Relaxed structures from a DFT study of Mo(HF)NF adsorbed on Mo/N-terminated β-Mo2N(001)

They can include metastable forms and reference structures, such as a clean host or a free molecule. Learned potentials proposed many of the starting structures, and made any amorphous part.

A slab (F2HMo73N37), relaxed in rev-vdW-DF2 with the first 72 atoms held:
113
Lattice="12.0037 0 0 -3.0009 9.0027 0 0 0 27.5" pbc="T T F"
Mo 1.511 1.5 6
Mo 7.512 1.5 6
Mo -1.49 4.501 6
Mo 4.511 4.501 6
Mo 1.51 7.502 6
Mo 7.512 7.502 6
N 0.01 0 6.094
N 6.012 0 6.094
N 3.011 3.001 6.094
N 9.013 3.001 6.094
N 0.01 6.002 6.094
N 6.012 6.002 6.094
Mo 4.511 1.5 6.189
Mo 10.513 1.5 6.189
Mo 1.511 4.501 6.189
Mo 7.512 4.501 6.189
Mo -1.49 7.502 6.189
Mo 4.511 7.502 6.189
Mo 3.011 0 7.997
Mo 9.013 0 7.997
Mo 0.01 3.001 7.997
Mo 6.012 3.001 7.997
Mo 3.011 6.002 7.997
Mo 9.013 6.002 7.997
N 1.511 1.5 8.091
N 7.512 1.5 8.091
N -1.49 4.501 8.091
N 4.511 4.501 8.091
N 1.51 7.502 8.091
N 7.512 7.502 8.091
Mo 0.01 0 8.185
Mo 6.012 0 8.185
Mo 3.011 3.001 8.185
Mo 9.013 3.001 8.185
Mo 0.01 6.002 8.185
Mo 6.012 6.002 8.185
Mo 4.511 1.5 9.993
Mo 10.513 1.5 9.993
Mo 1.511 4.501 9.993
Mo 7.512 4.501 9.993
Mo -1.49 7.502 9.993
Mo 4.511 7.502 9.993
N 3.011 0 10.088
N 9.013 0 10.088
N 0.01 3.001 10.088
N 6.012 3.001 10.088
N 3.011 6.002 10.088
N 9.013 6.002 10.088
Mo 1.511 1.5 10.182
Mo 7.512 1.5 10.182
Mo -1.49 4.501 10.182
Mo 4.511 4.501 10.182
Mo 1.51 7.502 10.182
Mo 7.512 7.502 10.182
Mo 0.01 0 11.99
Mo 6.012 0 11.99
Mo 3.011 3.001 11.99
Mo 9.013 3.001 11.99
Mo 0.01 6.002 11.99
Mo 6.012 6.002 11.99
N 4.511 1.5 12.084
N 10.513 1.5 12.084
N 1.511 4.501 12.084
N 7.512 4.501 12.084
N -1.49 7.502 12.084
N 4.511 7.502 12.084
Mo 3.011 0 12.178
Mo 9.013 0 12.178
Mo 0.01 3.001 12.178
Mo 6.012 3.001 12.178
Mo 3.011 6.002 12.178
Mo 9.013 6.002 12.178
N 0.015 6.003 14.047
N 6.016 5.978 14.014
N -2.99 8.99 14.047
N 6.007 0.004 14.088
Mo 7.47 1.498 14.137
N 2.997 3.006 14.062
N 9.039 2.989 14.057
Mo 4.47 4.545 14.148
Mo 1.526 7.494 14.11
Mo 7.518 7.479 14.122
Mo 1.486 1.52 14.156
Mo 10.592 1.56 14.23
Mo -1.487 4.516 14.178
Mo 7.544 4.479 14.244
Mo 4.495 7.463 14.223
Mo 4.521 1.5 14.258
Mo 1.475 4.47 14.256
Mo -1.49 7.497 14.268
Mo 0.067 0.032 16.038
Mo 2.991 0.026 15.965
Mo 9.035 0.008 15.986
Mo 0.015 3.016 15.993
Mo 6.017 2.973 15.984
Mo 9.023 2.979 16.044
Mo -0.016 5.955 16.044
Mo 8.981 6.009 16.037
Mo 3.033 2.982 16.053
Mo 5.946 5.88 16.061
Mo 3.066 6.144 16.148
N 1.381 7.534 16.184
N 7.564 7.514 16.226
Mo 3.175 8.913 16.171
N 7.513 1.568 16.318
N 4.479 4.429 16.335
N 10.501 4.472 16.349
N 1.504 1.539 16.356
N 3.474 7.517 17.678
Mo 5.317 7.515 17.815
F 8.746 6.097 18.336
H 7.924 6.557 18.697
F 6.736 7.209 19.206

A slab (F2HMo73N37), relaxed in rev-vdW-DF2 with the first 72 atoms held:
113
Lattice="12.0037 0 0 -3.0009 9.0027 0 0 0 27.5" pbc="T T F"
Mo 1.511 1.5 6
Mo 7.512 1.5 6
Mo -1.49 4.501 6
Mo 4.511 4.501 6
Mo 1.51 7.502 6
Mo 7.512 7.502 6
N 0.01 0 6.094
N 6.012 0 6.094
N 3.011 3.001 6.094
N 9.013 3.001 6.094
N 0.01 6.002 6.094
N 6.012 6.002 6.094
Mo 4.511 1.5 6.189
Mo 10.513 1.5 6.189
Mo 1.511 4.501 6.189
Mo 7.512 4.501 6.189
Mo -1.49 7.502 6.189
Mo 4.511 7.502 6.189
Mo 3.011 0 7.997
Mo 9.013 0 7.997
Mo 0.01 3.001 7.997
Mo 6.012 3.001 7.997
Mo 3.011 6.002 7.997
Mo 9.013 6.002 7.997
N 1.511 1.5 8.091
N 7.512 1.5 8.091
N -1.49 4.501 8.091
N 4.511 4.501 8.091
N 1.51 7.502 8.091
N 7.512 7.502 8.091
Mo 0.01 0 8.185
Mo 6.012 0 8.185
Mo 3.011 3.001 8.185
Mo 9.013 3.001 8.185
Mo 0.01 6.002 8.185
Mo 6.012 6.002 8.185
Mo 4.511 1.5 9.993
Mo 10.513 1.5 9.993
Mo 1.511 4.501 9.993
Mo 7.512 4.501 9.993
Mo -1.49 7.502 9.993
Mo 4.511 7.502 9.993
N 3.011 0 10.088
N 9.013 0 10.088
N 0.01 3.001 10.088
N 6.012 3.001 10.088
N 3.011 6.002 10.088
N 9.013 6.002 10.088
Mo 1.511 1.5 10.182
Mo 7.512 1.5 10.182
Mo -1.49 4.501 10.182
Mo 4.511 4.501 10.182
Mo 1.51 7.502 10.182
Mo 7.512 7.502 10.182
Mo 0.01 0 11.99
Mo 6.012 0 11.99
Mo 3.011 3.001 11.99
Mo 9.013 3.001 11.99
Mo 0.01 6.002 11.99
Mo 6.012 6.002 11.99
N 4.511 1.5 12.084
N 10.513 1.5 12.084
N 1.511 4.501 12.084
N 7.512 4.501 12.084
N -1.49 7.502 12.084
N 4.511 7.502 12.084
Mo 3.011 0 12.178
Mo 9.013 0 12.178
Mo 0.01 3.001 12.178
Mo 6.012 3.001 12.178
Mo 3.011 6.002 12.178
Mo 9.013 6.002 12.178
N 0.008 0.004 14.029
N 8.997 3.011 14.048
N 0.009 6.003 14.018
N 6.013 0.002 14.052
N 3.021 2.992 14.055
Mo -1.485 4.52 14.111
N 6.01 6.004 14.057
Mo 1.498 7.489 14.114
Mo 7.529 7.51 14.141
Mo 1.511 1.474 14.151
Mo 4.548 1.538 14.244
Mo 7.499 1.512 14.163
Mo 4.524 4.491 14.166
Mo 7.465 4.469 14.244
Mo 10.51 1.517 14.256
Mo 1.506 4.493 14.255
Mo -1.486 7.502 14.266
Mo 4.509 7.506 14.264
Mo 6.029 0.017 16.048
Mo 8.996 0.002 15.968
Mo 0.005 3.006 15.964
Mo 2.997 3.038 16.045
Mo 6.007 3.003 15.987
Mo 9.004 2.977 16.04
Mo 3.024 6.006 15.968
Mo 5.976 6.003 16.052
Mo 9.096 6.099 16.103
Mo -0.076 8.914 16.099
Mo -2.975 8.998 16.111
N 10.491 4.462 16.231
Mo -0.024 6.037 16.166
N 1.562 7.507 16.23
N 7.499 1.516 16.349
N 1.516 1.55 16.277
N 7.455 7.515 16.259
N 4.515 4.492 16.354
Mo -1.501 7.486 17.99
N -0.182 6.176 18.176
F -2.955 8.976 18.179
H 0.244 5.751 19.004
F -1.626 7.56 19.897

A slab (F2HMo73N37), relaxed in rev-vdW-DF2 with the first 72 atoms held:
113
Lattice="12.0037 0 0 -3.0009 9.0027 0 0 0 27.5" pbc="T T F"
Mo 1.511 1.5 6
Mo 7.512 1.5 6
Mo -1.49 4.501 6
Mo 4.511 4.501 6
Mo 1.51 7.502 6
Mo 7.512 7.502 6
N 0.01 0 6.094
N 6.012 0 6.094
N 3.011 3.001 6.094
N 9.013 3.001 6.094
N 0.01 6.002 6.094
N 6.012 6.002 6.094
Mo 4.511 1.5 6.189
Mo 10.513 1.5 6.189
Mo 1.511 4.501 6.189
Mo 7.512 4.501 6.189
Mo -1.49 7.502 6.189
Mo 4.511 7.502 6.189
Mo 3.011 0 7.997
Mo 9.013 0 7.997
Mo 0.01 3.001 7.997
Mo 6.012 3.001 7.997
Mo 3.011 6.002 7.997
Mo 9.013 6.002 7.997
N 1.511 1.5 8.091
N 7.512 1.5 8.091
N -1.49 4.501 8.091
N 4.511 4.501 8.091
N 1.51 7.502 8.091
N 7.512 7.502 8.091
Mo 0.01 0 8.185
Mo 6.012 0 8.185
Mo 3.011 3.001 8.185
Mo 9.013 3.001 8.185
Mo 0.01 6.002 8.185
Mo 6.012 6.002 8.185
Mo 4.511 1.5 9.993
Mo 10.513 1.5 9.993
Mo 1.511 4.501 9.993
Mo 7.512 4.501 9.993
Mo -1.49 7.502 9.993
Mo 4.511 7.502 9.993
N 3.011 0 10.088
N 9.013 0 10.088
N 0.01 3.001 10.088
N 6.012 3.001 10.088
N 3.011 6.002 10.088
N 9.013 6.002 10.088
Mo 1.511 1.5 10.182
Mo 7.512 1.5 10.182
Mo -1.49 4.501 10.182
Mo 4.511 4.501 10.182
Mo 1.51 7.502 10.182
Mo 7.512 7.502 10.182
Mo 0.01 0 11.99
Mo 6.012 0 11.99
Mo 3.011 3.001 11.99
Mo 9.013 3.001 11.99
Mo 0.01 6.002 11.99
Mo 6.012 6.002 11.99
N 4.511 1.5 12.084
N 10.513 1.5 12.084
N 1.511 4.501 12.084
N 7.512 4.501 12.084
N -1.49 7.502 12.084
N 4.511 7.502 12.084
Mo 3.011 0 12.178
Mo 9.013 0 12.178
Mo 0.01 3.001 12.178
Mo 6.012 3.001 12.178
Mo 3.011 6.002 12.178
Mo 9.013 6.002 12.178
N 3.023 2.993 14.049
N 3.026 8.983 14.047
N -0.004 0.022 14.052
N 9.015 3.005 14.056
Mo 4.524 4.464 14.12
N -0.003 6.013 14.051
N 6.015 5.998 14.051
Mo 1.476 7.508 14.125
Mo 1.533 1.509 14.15
Mo 4.511 1.481 14.25
Mo 7.528 1.485 14.154
Mo -1.489 4.531 14.154
Mo 7.496 7.513 14.156
Mo 10.474 1.473 14.261
Mo 1.506 4.498 14.26
Mo 7.511 4.498 14.258
Mo -1.492 7.525 14.253
Mo 4.559 7.538 14.255
Mo 3.009 0.002 15.98
Mo 6.002 0.043 16.035
Mo 0.004 3.005 16.026
Mo 6.015 2.996 15.973
Mo 8.967 3 16.047
Mo 6.048 6.002 16.044
Mo 9.006 6 15.977
Mo -2.982 8.953 16.04
Mo 6.01 8.998 15.98
Mo 2.928 3.064 16.113
Mo 0.08 5.928 16.115
Mo 3.009 5.995 16.063
N 4.572 4.465 16.242
N 1.503 1.452 16.279
N 7.52 1.484 16.347
N 10.45 4.516 16.278
N 7.504 7.51 16.349
N 1.489 7.554 16.251
Mo 1.52 4.502 17.914
F 0.034 3.043 18.097
N 2.835 5.813 18.073
H 3.304 6.264 18.864
F 1.434 4.39 19.82

A slab (F2HMo73N37), relaxed in rev-vdW-DF2 with the first 72 atoms held:
113
Lattice="12.0037 0 0 -3.0009 9.0027 0 0 0 27.5" pbc="T T F"
Mo 1.511 1.5 6
Mo 7.512 1.5 6
Mo -1.49 4.501 6
Mo 4.511 4.501 6
Mo 1.51 7.502 6
Mo 7.512 7.502 6
N 0.01 0 6.094
N 6.012 0 6.094
N 3.011 3.001 6.094
N 9.013 3.001 6.094
N 0.01 6.002 6.094
N 6.012 6.002 6.094
Mo 4.511 1.5 6.189
Mo 10.513 1.5 6.189
Mo 1.511 4.501 6.189
Mo 7.512 4.501 6.189
Mo -1.49 7.502 6.189
Mo 4.511 7.502 6.189
Mo 3.011 0 7.997
Mo 9.013 0 7.997
Mo 0.01 3.001 7.997
Mo 6.012 3.001 7.997
Mo 3.011 6.002 7.997
Mo 9.013 6.002 7.997
N 1.511 1.5 8.091
N 7.512 1.5 8.091
N -1.49 4.501 8.091
N 4.511 4.501 8.091
N 1.51 7.502 8.091
N 7.512 7.502 8.091
Mo 0.01 0 8.185
Mo 6.012 0 8.185
Mo 3.011 3.001 8.185
Mo 9.013 3.001 8.185
Mo 0.01 6.002 8.185
Mo 6.012 6.002 8.185
Mo 4.511 1.5 9.993
Mo 10.513 1.5 9.993
Mo 1.511 4.501 9.993
Mo 7.512 4.501 9.993
Mo -1.49 7.502 9.993
Mo 4.511 7.502 9.993
N 3.011 0 10.088
N 9.013 0 10.088
N 0.01 3.001 10.088
N 6.012 3.001 10.088
N 3.011 6.002 10.088
N 9.013 6.002 10.088
Mo 1.511 1.5 10.182
Mo 7.512 1.5 10.182
Mo -1.49 4.501 10.182
Mo 4.511 4.501 10.182
Mo 1.51 7.502 10.182
Mo 7.512 7.502 10.182
Mo 0.01 0 11.99
Mo 6.012 0 11.99
Mo 3.011 3.001 11.99
Mo 9.013 3.001 11.99
Mo 0.01 6.002 11.99
Mo 6.012 6.002 11.99
N 4.511 1.5 12.084
N 10.513 1.5 12.084
N 1.511 4.501 12.084
N 7.512 4.501 12.084
N -1.49 7.502 12.084
N 4.511 7.502 12.084
Mo 3.011 0 12.178
Mo 9.013 0 12.178
Mo 0.01 3.001 12.178
Mo 6.012 3.001 12.178
Mo 3.011 6.002 12.178
Mo 9.013 6.002 12.178
N 3.011 8.998 14.045
N 9.006 8.987 14.04
Mo 1.511 1.478 14.094
Mo 7.526 1.487 14.077
N 3.009 2.993 14.05
N 9.001 3.009 14.066
N 0.027 5.983 14.061
N 6.001 6.012 14.068
Mo 10.483 1.456 14.233
Mo 4.488 4.521 14.163
Mo 10.481 4.486 14.162
Mo 1.583 4.559 14.226
Mo -1.462 7.467 14.238
Mo 1.524 7.504 14.164
Mo 7.492 7.547 14.177
Mo 4.499 1.492 14.255
Mo 7.528 4.521 14.26
Mo 4.487 7.482 14.259
Mo 3.01 -0.001 15.962
Mo 3.056 3.027 16.047
Mo 5.976 3.028 15.952
Mo 0.035 5.99 16.05
Mo 3.007 6.005 15.985
Mo 9.005 5.994 15.985
Mo 2.956 8.961 16.042
Mo 9.043 0.145 16.102
N 7.36 1.537 16.136
Mo 9.127 2.937 16.134
Mo 0.019 2.999 16.058
Mo 6.026 5.978 16.061
Mo 9.003 8.918 16.098
N 1.594 1.487 16.199
N -1.507 4.591 16.309
N 7.47 7.464 16.325
N 4.498 4.543 16.359
N 1.497 7.473 16.359
N 9.371 1.57 17.677
Mo 11.154 1.601 17.889
F -2.723 8.934 18.249
H 0.603 3.167 18.621
F 0.517 2.6 19.449

A slab (F2HMo73N37), relaxed in rev-vdW-DF2 with the first 72 atoms held:
113
Lattice="12.0037 0 0 -3.0009 9.0027 0 0 0 27.5" pbc="T T F"
Mo 1.511 1.5 6
Mo 7.512 1.5 6
Mo -1.49 4.501 6
Mo 4.511 4.501 6
Mo 1.51 7.502 6
Mo 7.512 7.502 6
N 0.01 0 6.094
N 6.012 0 6.094
N 3.011 3.001 6.094
N 9.013 3.001 6.094
N 0.01 6.002 6.094
N 6.012 6.002 6.094
Mo 4.511 1.5 6.189
Mo 10.513 1.5 6.189
Mo 1.511 4.501 6.189
Mo 7.512 4.501 6.189
Mo -1.49 7.502 6.189
Mo 4.511 7.502 6.189
Mo 3.011 0 7.997
Mo 9.013 0 7.997
Mo 0.01 3.001 7.997
Mo 6.012 3.001 7.997
Mo 3.011 6.002 7.997
Mo 9.013 6.002 7.997
N 1.511 1.5 8.091
N 7.512 1.5 8.091
N -1.49 4.501 8.091
N 4.511 4.501 8.091
N 1.51 7.502 8.091
N 7.512 7.502 8.091
Mo 0.01 0 8.185
Mo 6.012 0 8.185
Mo 3.011 3.001 8.185
Mo 9.013 3.001 8.185
Mo 0.01 6.002 8.185
Mo 6.012 6.002 8.185
Mo 4.511 1.5 9.993
Mo 10.513 1.5 9.993
Mo 1.511 4.501 9.993
Mo 7.512 4.501 9.993
Mo -1.49 7.502 9.993
Mo 4.511 7.502 9.993
N 3.011 0 10.088
N 9.013 0 10.088
N 0.01 3.001 10.088
N 6.012 3.001 10.088
N 3.011 6.002 10.088
N 9.013 6.002 10.088
Mo 1.511 1.5 10.182
Mo 7.512 1.5 10.182
Mo -1.49 4.501 10.182
Mo 4.511 4.501 10.182
Mo 1.51 7.502 10.182
Mo 7.512 7.502 10.182
Mo 0.01 0 11.99
Mo 6.012 0 11.99
Mo 3.011 3.001 11.99
Mo 9.013 3.001 11.99
Mo 0.01 6.002 11.99
Mo 6.012 6.002 11.99
N 4.511 1.5 12.084
N 10.513 1.5 12.084
N 1.511 4.501 12.084
N 7.512 4.501 12.084
N -1.49 7.502 12.084
N 4.511 7.502 12.084
Mo 3.011 0 12.178
Mo 9.013 0 12.178
Mo 0.01 3.001 12.178
Mo 6.012 3.001 12.178
Mo 3.011 6.002 12.178
Mo 9.013 6.002 12.178
N 9.016 3.004 14.039
N 0.02 0.005 14.058
Mo 7.572 1.432 14.063
N 3.018 3.026 14.061
Mo -1.5 4.518 14.148
N 0.004 6.022 14.059
N 6.011 5.998 14.069
N 3.02 8.99 14.063
Mo 1.551 1.48 14.162
Mo 4.479 1.492 14.192
Mo 4.517 4.494 14.198
Mo 7.581 4.582 14.227
Mo -1.556 7.458 14.245
Mo 1.509 7.525 14.178
Mo 7.519 7.484 14.161
Mo 10.513 1.5 14.255
Mo 1.524 4.536 14.261
Mo 4.495 7.507 14.285
Mo 9.027 0.002 15.985
Mo 0.006 3.043 15.972
Mo 6.082 3.002 15.979
Mo 9.044 3.015 16.032
Mo 2.999 5.989 16.023
Mo 9.021 6.024 15.992
Mo 3.076 0.089 16.124
Mo 5.906 0.133 16.073
Mo 3.01 2.845 16.114
Mo -0.006 6.001 16.053
Mo 5.987 6 16.069
Mo 8.945 8.993 16.056
N 7.583 1.478 16.216
N 1.345 1.498 16.299
N -1.508 4.528 16.343
N 1.514 7.479 16.328
N 7.497 7.466 16.352
N 4.437 4.523 16.495
N 3.929 1.337 17.386
Mo 4.827 2.954 17.968
F 5.447 4.525 19.527
F 5.58 2.244 19.73
H 5.656 3.625 19.965
